Relaxed structures from a DFT study of randomly placed interstitial C atoms in NiSi (Pnma); 6.2 per 100 lattice sites, begun on the site that a DFT search chose

They can include metastable forms, forms that only their symmetry keeps from distorting, and reference structures, such as a clean host or a free molecule. Many lattices were held, and may come from another functional. Learned potentials proposed many of the starting structures, and made any amorphous part.

A periodic cell (12 C, 96 Ni and 96 Si atoms), relaxed in PBEsol with the lattice free:
204
Lattice="0.004 7.1645 -11.4468 -10.1583 -6.7388 -5.468 -10.1934 6.771 5.4942" pbc="T T T"
Ni -10.218 -0.444 -15.191
Si -11.751 1.155 -14.432
Si -8.516 2.913 -13.642
Si -13.671 2.836 -13.527
Ni -10.133 4.631 -13.094
Ni -10.056 1.244 -13.021
Ni -15.193 4.642 -13.034
Ni -5.036 4.899 -13.014
Ni -12.641 4.588 -12.461
Ni -7.527 1.214 -12.36
Ni -7.608 4.649 -12.447
Ni -12.647 1.176 -12.271
Si -11.161 6.409 -11.979
Si -5.972 3.014 -11.866
Si -16.204 6.405 -11.873
Si -11.031 -0.475 -11.767
Si -11.056 2.924 -11.783
Si -6.094 6.36 -11.721
Si -9.194 1.224 -10.869
Si -14.333 4.637 -10.868
Si -9.264 4.564 -10.855
Si -4.106 4.668 -10.92
Si -9.24 -2.173 -10.732
Si -14.297 1.147 -10.742
Ni -17.923 6.452 -10.401
Ni -7.771 6.271 -10.277
Ni -2.581 6.359 -10.343
Ni -12.723 -0.543 -10.217
Ni -7.609 2.803 -10.23
Ni -12.739 2.974 -10.25
Ni -12.711 6.143 -10.237
Ni -7.621 -0.476 -10.142
Ni -10.283 6.501 -9.819
Ni -5.109 3.077 -9.735
Ni -15.265 6.612 -9.73
Ni -10.187 -0.326 -9.615
Ni -15.318 2.788 -9.583
Ni -10.166 2.833 -9.561
Ni -5.138 6.211 -9.562
Ni -10.229 -3.988 -9.529
C -15.45 4.722 -9.352
Si -11.938 8.095 -9.242
Si -17.242 4.633 -9.118
Si -1.683 4.663 -9.094
Si -11.852 1.238 -9.005
Si -6.772 4.567 -9.038
Si -6.672 7.85 -8.975
Si -16.957 8.011 -9.039
Si -11.584 -2.135 -8.856
Si -6.407 1.25 -8.857
Si -11.559 4.629 -8.949
Si -13.899 9.885 -8.337
Si -8.405 6.177 -8.067
Si -3.46 6.238 -8.056
Si -18.78 6.32 -8.103
Si -13.625 -0.62 -8.026
Si -8.44 2.692 -8.001
Si -3.21 2.734 -8.036
Si -13.619 2.794 -8.007
C -10.218 5.96 -7.962
Si -13.696 6.303 -8.043
Si -8.249 9.575 -8.02
Si -8.325 -0.66 -7.909
C -5.032 2.517 -7.897
C -10.048 9.638 -7.921
C -10.137 -0.904 -7.781
Ni -10.147 11.558 -7.699
Ni -15.252 4.483 -7.478
Ni -5.013 4.528 -7.524
Ni -10.267 7.826 -7.48
Ni -5.022 7.892 -7.46
Ni -15.256 8.021 -7.522
Ni -10.123 1.124 -7.418
Ni -15.196 1.122 -7.334
Ni -10.086 4.154 -7.256
Ni -10.148 -2.747 -7.131
Ni -4.964 0.709 -7.122
Ni -12.776 8.38 -7.096
Ni -12.687 11.374 -7.005
Ni -7.548 11.492 -7.034
Ni -17.79 4.615 -6.862
Ni -2.448 4.554 -6.85
Ni -12.685 -2.21 -6.787
Ni -12.695 1.063 -6.76
Ni -12.704 4.49 -6.83
Ni -7.572 4.466 -6.767
Ni -7.527 1.01 -6.653
Ni -7.539 7.811 -6.743
Ni -7.559 -2.535 -6.592
Si -11.16 13.201 -6.474
C -12.773 6.53 -6.381
Si -11.132 9.781 -6.375
Si -6.005 2.761 -6.265
Si -6.032 9.637 -6.339
Si -11.087 -0.617 -6.159
Si -16.292 2.848 -6.246
Si -10.998 6.068 -6.175
Si -5.961 6.151 -6.23
Si -16.146 6.291 -6.222
Si -11.138 2.664 -6.051
Si -6.056 -0.822 -5.991
Si -11.339 -4.07 -5.816
Si -9.219 11.465 -5.513
Si -14.153 7.77 -5.357
Si -14.411 4.508 -5.322
Si -4.112 4.541 -5.336
Si -9.329 7.885 -5.263
Si -9.329 -5.874 -5.057
Si -14.546 -2.559 -5.101
Si -14.229 0.999 -5.121
Si -9.226 0.997 -5.148
Si -9.227 4.357 -5.113
C -12.718 -2.764 -4.951
Si -9.268 -2.61 -4.999
Si -4.042 0.978 -5.04
Ni -7.737 9.501 -4.771
Ni -12.795 9.61 -4.752
Ni -17.959 2.83 -4.679
Ni -7.684 6.175 -4.731
Ni -7.656 2.709 -4.62
Ni -12.822 2.81 -4.636
Ni -2.542 2.819 -4.649
Ni -7.682 -4.31 -4.468
Ni -12.704 -0.795 -4.52
Ni -7.748 -0.823 -4.525
Ni -12.796 5.958 -4.514
Ni -10.241 9.878 -4.309
Ni -12.837 -4.547 -4.197
Ni -5.108 2.957 -4.181
Ni -15.433 3.007 -4.119
Ni -10.206 -0.734 -3.958
Ni -10.267 6.149 -4.035
Ni -15.3 6.185 -3.971
Ni -5.137 6.173 -4.035
Ni -15.241 -0.792 -3.868
Ni -10.21 2.646 -3.868
Ni -5.064 -0.83 -3.814
Ni -10.218 -4.279 -3.68
C -15.25 1.177 -3.539
Si -6.704 4.473 -3.461
Si -6.685 7.842 -3.469
C -5.107 -2.752 -3.418
Si -17.074 1.042 -3.389
Si -11.831 1.011 -3.445
C -5.062 1.128 -3.437
Si -1.682 1.06 -3.363
Si -16.932 4.506 -3.373
Si -11.576 7.998 -3.429
Si -11.745 -2.565 -3.265
Si -6.882 0.934 -3.325
Si -11.776 4.359 -3.313
Si -6.923 -2.531 -3.22
Si -8.531 6.109 -2.57
Si -13.858 2.554 -2.509
Si -18.729 2.678 -2.469
Si -8.385 9.466 -2.503
Si -3.654 2.514 -2.443
Si -8.475 2.691 -2.388
Si -13.594 5.958 -2.371
C -10.218 9.326 -2.439
Si -13.5 -0.866 -2.288
Si -8.597 -0.814 -2.299
Si -3.329 -0.794 -2.25
Ni -10.151 11.313 -2.014
Ni -10.124 0.93 -1.854
Ni -5.029 4.301 -1.856
Ni -15.24 4.311 -1.77
Ni -10.089 4.322 -1.821
Ni -15.133 0.661 -1.72
Ni -10.121 7.491 -1.716
Ni -5.044 0.677 -1.575
Ni -12.582 1.047 -1.275
Ni -7.537 4.56 -1.307
Ni -17.822 0.979 -1.158
Ni -12.641 7.723 -1.193
Ni -7.546 7.724 -1.209
Ni -7.583 0.924 -1.121
Ni -2.529 0.953 -1.076
Ni -12.701 4.191 -1.147
Si -11.132 9.503 -0.753
Si -5.892 6.112 -0.664
Si -16.182 2.51 -0.648
Si -11.036 2.613 -0.581
Si -11.169 5.943 -0.556
Si -6.216 2.686 -0.484
Si -14.083 0.717 0.321
Si -9.299 0.863 0.335
Si -14.359 4.21 0.399
Si -9.395 4.299 0.396
Si -9.229 7.69 0.391
Si -4.258 0.748 0.551
C -7.573 4.028 0.55
Ni -12.772 2.598 0.913
Ni -7.655 6.001 0.941
Ni -12.763 5.986 1.004
Ni -7.689 2.22 1.248
Ni -15.333 2.166 1.463
Ni -10.26 2.536 1.63
Ni -10.27 6.021 1.642
Ni -5.169 2.455 1.802
Si -11.844 4.267 2.201
Si -6.635 4.256 2.222
Si -8.596 6.011 3.154
Ni -10.216 7.827 3.703

A periodic cell (12 C, 96 Ni and 96 Si atoms), relaxed in PBEsol with the lattice free:
204
Lattice="0.0238 0.1182 -11.2695 -10.2083 -10.2998 0.1258 -10.2396 10.3326 -0.0826" pbc="T T T"
Si -9.281 -9.219 -10.877
Si -9.034 4.396 -10.941
Si -14.345 -5.749 -10.779
Si -3.952 0.73 -10.797
Si -14.352 1.035 -10.81
Si -14.374 4.357 -10.771
Si -9.251 7.869 -10.827
Si -9.321 -5.962 -10.743
Si -9.261 -2.482 -10.686
Si -14.362 -2.335 -10.697
Si -9.375 0.999 -10.703
Si -4.266 -2.573 -10.622
Ni -17.917 -0.59 -10.286
Ni -2.663 2.589 -10.322
Ni -7.702 -7.668 -10.162
Ni -12.742 -0.609 -10.156
Ni -12.758 2.673 -10.197
Ni -12.868 6.114 -10.204
Ni -7.647 6.221 -10.23
Ni -7.697 -4.216 -10.14
Ni -12.805 -4.048 -10.089
Ni -7.689 -0.67 -10.12
Ni -2.628 -1.038 -9.987
Ni -7.692 2.433 -10.046
Ni -10.327 9.872 -9.848
Ni -5.175 2.942 -9.74
Ni -10.222 2.983 -9.654
Ni -10.298 -4.292 -9.551
Ni -10.205 5.998 -9.581
Ni -10.304 -7.701 -9.506
Ni -15.353 -4.066 -9.476
Ni -10.21 -0.74 -9.484
Ni -15.308 -0.611 -9.516
Ni -15.343 2.651 -9.523
Ni -5.176 -4.321 -9.424
Ni -5.149 -0.797 -9.376
C -10.189 8.033 -9.181
Si -11.884 -5.971 -9.09
Si -6.788 4.445 -9.103
Si -16.933 -2.26 -8.995
Si -1.709 0.871 -8.958
Si -11.897 4.453 -8.963
Si -6.744 -6.022 -8.915
Si -6.689 -2.482 -8.909
Si -11.744 -2.373 -8.86
Si -16.965 0.999 -8.935
Si -6.454 1.018 -8.783
Si -11.54 1.122 -8.847
Si -11.977 7.673 -8.834
Si -18.996 -0.811 -8.132
Si -3.359 2.486 -8.111
Si -8.459 -0.787 -7.966
Si -13.596 -0.661 -7.966
Si -13.63 2.61 -8.011
Si -13.757 5.991 -7.952
Si -8.537 6.054 -8.041
Si -8.619 -7.768 -7.946
Si -8.303 -4.253 -7.932
Si -13.719 -4.11 -7.928
C -5.181 2.42 -7.892
Si -8.335 2.502 -7.881
Si -3.433 -0.956 -7.82
C -10.172 2.416 -7.788
C -10.087 -4.046 -7.659
Ni -5.055 4.418 -7.557
Ni -10.125 -6.036 -7.462
Ni -15.257 -2.25 -7.393
Ni -15.266 0.959 -7.384
Ni -15.291 4.24 -7.445
Ni -10.176 4.395 -7.379
Ni -10.183 -9.466 -7.25
Ni -10.165 7.592 -7.321
Ni -5.051 -2.65 -7.207
Ni -10.149 -2.166 -7.157
Ni -10.074 0.59 -7.119
Ni -4.963 0.613 -7.103
Ni -12.672 -6.114 -6.963
Ni -17.814 -2.161 -6.822
Ni -7.617 4.327 -6.757
Ni -7.593 -6.079 -6.709
Ni -7.539 -2.461 -6.707
Ni -2.442 0.81 -6.679
Ni -17.881 0.881 -6.743
Ni -12.704 0.991 -6.654
Ni -12.739 4.319 -6.732
Ni -12.749 7.647 -6.656
Ni -12.772 -2.351 -6.642
Ni -7.517 0.761 -6.529
C -7.538 6.264 -6.468
Si -6.115 2.622 -6.255
Si -11.147 -7.656 -6.181
C -12.813 -4.322 -6.249
Si -15.941 -4.1 -6.169
Si -11.164 9.388 -6.2
Si -6.082 -4.406 -6.087
Si -10.994 -4.252 -6.054
Si -16.239 -0.652 -6.059
Si -16.275 2.592 -6.127
Si -11.119 2.62 -6.115
Si -11.126 5.985 -6.052
Si -5.991 -0.934 -5.924
Si -11.253 -0.732 -5.838
Si -14.144 -5.639 -5.274
Si -9.197 7.735 -5.254
Si -9.319 -6.051 -5.202
Si -19.497 0.913 -5.184
Si -14.409 4.211 -5.241
Si -14.512 -2.313 -5.098
Si -14.378 0.95 -5.135
Si -4.081 0.965 -5.061
Si -9.332 4.368 -5.128
Si -4.159 -2.669 -5.019
Si -9.215 0.878 -4.975
Si -9.621 -2.401 -4.904
C -7.837 -2.668 -4.842
Ni -12.865 -7.487 -4.689
Ni -12.787 2.639 -4.555
Ni -12.834 5.959 -4.57
Ni -7.717 6.066 -4.599
Ni -7.717 -7.686 -4.516
Ni -2.559 -0.981 -4.458
Ni -17.927 -0.779 -4.527
Ni -7.722 2.734 -4.514
Ni -7.735 -4.584 -4.445
Ni -12.848 -3.871 -4.36
Ni -12.889 -0.786 -4.38
Ni -7.711 -0.768 -4.313
Ni -5.143 3.078 -4.256
Ni -10.333 -7.528 -3.869
Ni -5.139 -4.572 -3.92
Ni -10.299 -4.341 -3.876
Ni -15.362 -4.13 -3.894
Ni -15.375 2.595 -3.885
Ni -10.251 2.631 -3.892
Ni -10.281 6.109 -3.887
Ni -10.288 9.23 -3.918
Ni -5.077 -0.755 -3.784
Ni -15.399 -0.673 -3.803
C -10.423 -9.479 -3.676
Ni -10.295 -0.683 -3.622
Si -1.985 1.056 -3.518
C -5.174 -2.662 -3.429
C -5.081 1.236 -3.439
Si -6.729 4.476 -3.361
Si -11.975 -5.872 -3.308
Si -16.929 -2.468 -3.261
Si -17.014 0.971 -3.302
Si -11.857 4.34 -3.296
Si -11.916 7.653 -3.267
Si -6.962 -2.703 -3.182
Si -11.877 0.975 -3.213
Si -6.896 0.989 -3.224
Si -6.715 -6.099 -3.143
Si -11.828 -2.398 -3.072
Si -3.792 2.616 -2.503
Si -8.567 6.188 -2.448
Si -8.593 -7.646 -2.303
Si -18.775 -0.813 -2.306
Si -13.689 2.629 -2.334
Si -8.625 2.711 -2.27
Si -13.777 6.028 -2.341
Si -8.634 -4.408 -2.226
Si -13.695 -4.122 -2.233
Si -3.409 -0.928 -2.239
Si -13.714 -0.749 -2.193
Si -8.577 -0.808 -2.107
Ni -5.001 4.476 -1.879
Ni -10.151 -9.309 -1.798
Ni -10.177 4.443 -1.818
Ni -10.264 -5.983 -1.713
Ni -10.122 -2.572 -1.654
Ni -15.275 -2.434 -1.682
Ni -10.175 0.944 -1.66
Ni -15.297 0.957 -1.747
Ni -15.267 4.291 -1.715
Ni -10.189 7.709 -1.725
Ni -5.063 0.707 -1.57
Ni -5.071 -2.524 -1.523
Ni -2.546 1.169 -1.338
Ni -7.519 4.693 -1.248
Ni -12.749 -5.959 -1.094
Ni -17.831 0.951 -1.13
Ni -12.743 4.321 -1.071
Ni -7.64 -2.665 -1.017
Ni -17.822 -2.461 -1.014
Ni -7.62 0.894 -0.982
Ni -12.687 0.97 -1.031
Ni -12.765 7.659 -1.035
Ni -7.627 -6.049 -0.938
Ni -12.699 -2.471 -0.924
Si -10.97 9.577 -0.728
C -2.555 -0.652 -0.564
Si -5.817 2.689 -0.599
C -7.659 2.865 -0.623
Si -16.225 -0.735 -0.47
Si -16.254 2.602 -0.464
Si -11.099 2.725 -0.519
Si -11.18 6.013 -0.482
Si -11.178 -7.675 -0.447
Si -6.031 -4.351 -0.399
Si -11.19 -4.272 -0.44
Si -16.171 -4.125 -0.412
Si -11.103 -0.806 -0.447
Si -6.052 -0.863 -0.314

A periodic cell (12 C, 96 Ni and 96 Si atoms), relaxed in PBEsol with the lattice free:
204
Lattice="5.0888 0.0726 -11.2875 10.1872 6.8315 5.6052 5.1117 -13.7714 0.0958" pbc="T T T"
Si 5.963 -2.552 -10.682
Si 11.126 -12.822 -10.624
Ni 7.565 -0.819 -10.3
Ni 7.539 -7.625 -10.178
Ni 7.55 -4.294 -10.094
Ni 10.154 -10.888 -9.73
Ni 10.081 -7.719 -9.491
Ni 4.971 -0.782 -9.481
Ni 10.072 -4.341 -9.407
Si 8.46 -9.413 -9.11
Si 8.563 0.906 -9.114
Si 13.685 -9.385 -8.961
Si 8.576 -2.516 -9.022
Si 8.527 -6.007 -8.875
Si 8.809 -12.704 -8.813
Si 6.744 -0.811 -8.173
Si 11.828 -0.91 -8.129
Si 12.015 -11.193 -7.989
Si 11.805 -7.733 -7.998
C 10.182 -11.427 -7.867
Si 6.65 -7.727 -7.947
Si 6.651 -4.209 -7.892
Si 11.82 -4.365 -7.838
Ni 10.241 -9.435 -7.524
Ni 10.303 -2.548 -7.473
Ni 10.255 0.941 -7.529
Ni 15.295 -9.534 -7.327
Ni 10.217 -5.995 -7.3
Ni 15.369 -5.997 -7.309
Ni 5.191 -2.405 -7.231
Ni 5.123 0.548 -7.153
Ni 7.681 -9.68 -6.986
Ni 12.841 0.628 -6.98
Ni 7.753 -2.268 -6.875
Ni 7.765 0.709 -6.93
Ni 12.837 -9.437 -6.773
Ni 12.82 -2.557 -6.829
Ni 7.598 -6.013 -6.673
Ni 12.661 4.262 -6.733
Ni 12.765 -6.143 -6.608
Si 9.429 -0.78 -6.266
Si 9.22 -11.193 -6.188
C 7.588 -7.924 -6.194
C 17.798 -7.61 -6.189
Si 14.373 -4.283 -6.156
C 7.626 -4.099 -6.23
Si 14.439 -0.885 -6.184
C 12.675 2.394 -6.199
Si 9.414 -7.791 -6.131
Si 14.436 -7.763 -6.093
Si 9.452 -4.154 -6.086
Si 9.1 2.488 -6.132
Si 14.505 2.539 -6.068
Si 4.393 -4.175 -6.025
Si 14.495 5.965 -6.037
Si 4.079 -0.911 -5.893
Si 11.109 -9.373 -5.343
Si 6.258 -9.206 -5.262
Si 11.354 1.11 -5.326
Si 16.393 -6.188 -5.188
Si 11.126 -2.454 -5.199
Si 16.154 0.845 -5.175
Si 6.289 -2.598 -5.056
Si 16.218 -2.632 -5.147
Si 5.851 0.915 -5.09
C 7.65 1.163 -5.061
Si 10.917 4.3 -5.113
Si 5.816 -5.998 -5.049
Si 10.738 -6.008 -5
C 12.524 -6.095 -4.723
Ni 17.777 -4.387 -4.66
Ni 12.725 -0.848 -4.695
Ni 12.687 -4.156 -4.594
Ni 7.693 -0.809 -4.59
Ni 7.54 -11.109 -4.515
Ni 12.745 -7.995 -4.481
Ni 12.7 -10.727 -4.369
Ni 7.519 -4.55 -4.385
Ni 2.435 -0.902 -4.383
Ni 12.615 5.758 -4.415
Ni 7.564 -7.393 -4.34
Ni 12.673 2.859 -4.311
Ni 10.012 -10.739 -4.055
Ni 10.23 -0.471 -4.145
Ni 15.253 -4.418 -3.953
Ni 10.112 -7.874 -3.85
Ni 5.005 -7.765 -3.869
Ni 10.095 -4.137 -3.868
Ni 15.233 -0.886 -3.949
Ni 10.161 2.553 -3.894
Ni 15.275 -7.666 -3.782
Ni 5.042 -4.213 -3.783
Ni 15.208 2.552 -3.85
Ni 5.058 -0.92 -3.736
Si 13.726 -2.598 -3.369
Si 13.634 0.854 -3.415
C 5.081 1.203 -3.423
Si 8.413 -9.297 -3.25
Si 8.843 -2.29 -3.253
Si 3.274 0.863 -3.262
Si 8.492 1.09 -3.349
Si 13.674 -6.068 -3.248
Si 3.479 -2.528 -3.085
Si 13.801 -9.374 -3.037
Si 8.644 -5.94 -3.046
Si 13.688 4.362 -3.046
Si 16.931 -4.517 -2.456
Si 11.974 -1.018 -2.515
Si 6.848 -0.881 -2.359
Si 6.386 2.537 -2.403
Si 11.879 -4.289 -2.326
C 10.158 -1.072 -2.28
Si 6.973 -11.131 -2.227
Si 11.783 -7.811 -2.189
Si 16.927 -7.79 -2.158
Si 6.662 -7.632 -2.232
Si 6.775 -4.32 -2.218
Si 1.621 -0.929 -2.17
Si 11.763 2.608 -2.219
Ni 5.122 -9.324 -1.759
Ni 15.351 -2.65 -1.829
Ni 15.299 0.842 -1.758
Ni 10.208 0.938 -1.784
Ni 10.212 -9.441 -1.656
Ni 15.331 -6.068 -1.659
Ni 5.103 -5.957 -1.674
Ni 10.317 -5.928 -1.623
Ni 5.175 -2.66 -1.627
Ni 5.175 0.632 -1.589
Ni 10.244 4.352 -1.589
Ni 10.276 -2.897 -1.519
Ni 12.824 0.565 -1.283
Ni 7.65 0.975 -1.169
Ni 12.808 -6.027 -1.072
Ni 12.828 -2.617 -1.071
Ni 7.75 -2.48 -1.145
Ni 7.735 -9.347 -1.021
Ni 17.838 -6.069 -0.958
Ni 2.662 0.857 -1.02
Ni 12.799 -9.522 -0.92
Ni 7.691 -6.051 -0.902
Ni 2.567 -2.658 -0.916
Ni 12.722 4.328 -0.879
Si 9.339 -0.785 -0.571
C 12.766 2.354 -0.602
Si 4.133 -7.706 -0.455
Si 14.396 -4.28 -0.538
Si 14.404 -0.952 -0.528
Si 9.339 -11.195 -0.432
Si 9.36 -7.683 -0.415
Si 4.147 -4.346 -0.369
Si 4.173 -0.963 -0.443
Si 9.289 2.566 -0.442
Si 14.328 -7.723 -0.335
Si 9.126 -4.315 -0.251
Si 6.045 -9.331 0.43
Si 11.313 1.007 0.405
Si 6.076 0.831 0.52
Si 11.119 -9.455 0.568
Si 5.928 -6.108 0.558
Si 11.177 -6.033 0.572
Si 16.166 -5.974 0.6
Si 5.847 -2.693 0.579
Si 11.145 -2.656 0.588
Si 10.959 4.347 0.647
C 7.675 -2.868 0.697
Ni 7.636 -0.889 0.936
Ni 12.741 -4.318 1.046
Ni 12.673 -0.817 1.019
Ni 7.615 -11.16 1.071
Ni 7.64 -7.725 1.105
Ni 7.587 2.604 1.085
Ni 12.711 -7.723 1.244
Ni 7.536 -4.687 1.328
Ni 12.66 2.795 1.251
Ni 15.271 -3.927 1.571
Ni 10.213 -0.782 1.609
Ni 5.035 -0.887 1.729
Ni 5.061 2.571 1.69
Ni 10.199 -7.755 1.819
Ni 10.113 2.507 1.79
Ni 15.218 -7.672 1.925
Ni 10.175 -4.409 1.866
Si 8.582 0.788 2.193
Si 8.696 -2.624 2.274
Si 13.558 -2.505 2.281
Si 13.648 0.881 2.32
Si 8.597 4.303 2.317
Si 13.996 -5.766 2.377
Si 8.61 -6.173 2.52
Si 11.894 -4.283 3.274
Si 11.8 -0.857 3.254
Si 6.729 2.489 3.263
Si 11.782 -7.805 3.415
C 15.335 -4.472 3.431
Si 11.795 2.541 3.364
Ni 10.263 0.789 3.849
Ni 10.27 -2.663 3.888
Ni 10.209 4.181 3.939
Ni 15.429 -6.266 4.154
Ni 12.861 -5.893 4.415
Ni 12.744 -2.524 4.532
Ni 12.766 0.816 4.573
Si 14.343 -4.246 5.069
